Relaxed structures: In0.5Ga0.5P/In0.125Al0.5Ga0.375As0.75P0.25 on GaAs(001)

Each layer is strained to the substrate's lattice, and an alloy is one quasirandom cell.

Bulk In0.125Al0.5Ga0.375As0.75P0.25, strained in its (001) plane (8 Al, 12 As, 6 Ga, 2 In and 4 P atoms), relaxed in r2SCAN+rVV10:
32
Lattice="7.9917 0 0 0 7.9917 0 0 0 11.3347" pbc="T T T"
Al 3.98 0.061 0.697
In 3.947 3.937 0.731
Al 0.018 0.018 0.754
Al 0.059 3.977 0.794
As 5.972 0.01 2.138
As 2.022 0.025 2.167
P 1.927 3.985 2.248
As 6.066 3.988 2.221
Al 2.03 2.031 3.568
Al 5.957 1.985 3.604
Al 2.032 5.97 3.559
Ga 5.952 6.007 3.594
As 0.019 1.989 4.94
P 3.974 2.005 4.928
P 3.984 5.988 4.944
As 0.005 5.998 4.969
Ga 3.968 0.01 6.271
Ga 3.98 3.987 6.281
Al 0.017 0.019 6.352
Ga 0.012 3.972 6.362
As 5.979 0.097 7.673
As 5.97 3.902 7.7
As 2.003 0.007 7.756
As 2.02 3.983 7.777
Al 2.034 1.979 9.21
Ga 5.957 1.988 9.209
Ga 1.994 6.003 9.169
In 6.014 6.002 9.188
P 3.993 1.909 10.55
As 0.005 2.006 10.635
As 3.901 6.081 10.64
As 0.109 5.983 10.726

A superlattice of the two layers (14 Al, 17 As, 19 Ga, 15 In and 31 P atoms), relaxed in r2SCAN:
96
Lattice="7.9917 0 0 0 7.9917 0 0 0 34.0001" pbc="T T T"
Ga 4.014 4.022 0.566
Ga 7.966 4.033 0.642
Ga 4.008 7.97 0.58
In 7.979 7.971 0.737
P 2.015 4.012 1.875
P 2.15 0.003 2.021
P 5.968 4.088 1.961
P 5.843 7.898 2.086
Ga 5.936 5.952 3.438
In 5.941 2.035 3.471
In 2.061 2.055 3.475
In 2.05 5.955 3.485
P 7.871 5.994 4.799
P 0.004 1.994 4.926
P 4.116 5.886 4.954
P 4.003 2.114 5.081
Ga 4.042 4.04 6.425
In 7.955 4.034 6.399
In 4.035 7.958 6.426
In 7.947 7.95 6.409
P 2.107 4.109 7.774
P 5.891 4.002 7.892
P 1.993 7.882 7.902
P 5.994 0.008 8.019
Ga 2.043 5.952 9.244
In 2.04 2.04 9.252
Ga 5.952 2.046 9.27
Ga 5.96 5.959 9.255
P 0.004 5.871 10.495
P 7.886 2.131 10.605
P 4.005 5.987 10.634
P 4.106 2.003 10.745
In 7.956 7.961 11.913
Ga 4.03 4.032 12.018
Ga 7.954 4.042 11.985
Ga 4.045 7.955 12.014
P 2.069 0.004 13.291
P 1.985 4.002 13.259
P 6.004 4.112 13.385
P 5.94 7.884 13.435
In 1.983 2.003 14.809
In 6.008 2.013 14.828
In 1.982 5.998 14.809
Ga 6.001 5.989 14.848
P 4.081 6.065 16.222
P 3.989 1.921 16.318
P 7.903 5.986 16.309
P 0.006 2.009 16.404
Al 4.013 7.963 17.625
Al 0.019 4.02 17.696
In 3.977 4.023 17.7
Al 7.973 7.97 17.659
As 2.012 7.952 19.046
P 1.905 4.02 19.142
As 5.977 7.983 19.095
As 6.082 3.995 19.191
Al 2.025 2.017 20.421
Al 5.954 1.975 20.538
Al 2.018 5.962 20.5
Ga 5.964 6.006 20.557
As 0.035 1.979 21.845
P 3.952 1.999 21.83
As 0.011 5.992 21.925
P 3.977 5.982 21.878
Ga 3.955 0.009 23.194
Ga 3.971 3.975 23.203
Al 0.02 0.023 23.279
Ga 0.019 3.952 23.289
As 5.975 0.095 24.591
As 5.969 3.891 24.622
As 1.998 0.008 24.687
As 2.019 3.976 24.711
Al 2.031 1.974 26.141
Ga 5.954 1.98 26.133
Ga 1.992 6.002 26.098
In 6.02 5.999 26.116
P 3.989 1.897 27.47
As 0.005 2.003 27.563
As 3.899 6.088 27.569
As 0.114 5.981 27.667
Al 0.025 0.024 29.026
Al 3.974 0.067 28.969
In 3.941 3.928 28.971
Al 0.067 3.967 29.065
As 5.973 0.019 30.398
As 2.022 0.045 30.456
P 1.944 3.961 30.517
As 6.053 3.98 30.46
Al 2.051 5.961 31.799
Ga 5.938 6.001 31.823
Al 2.041 2.039 31.898
Al 5.947 1.994 31.865
As 0.005 5.941 33.145
As 7.971 2.068 33.22
P 3.991 5.995 33.196
P 4.014 2.001 33.254
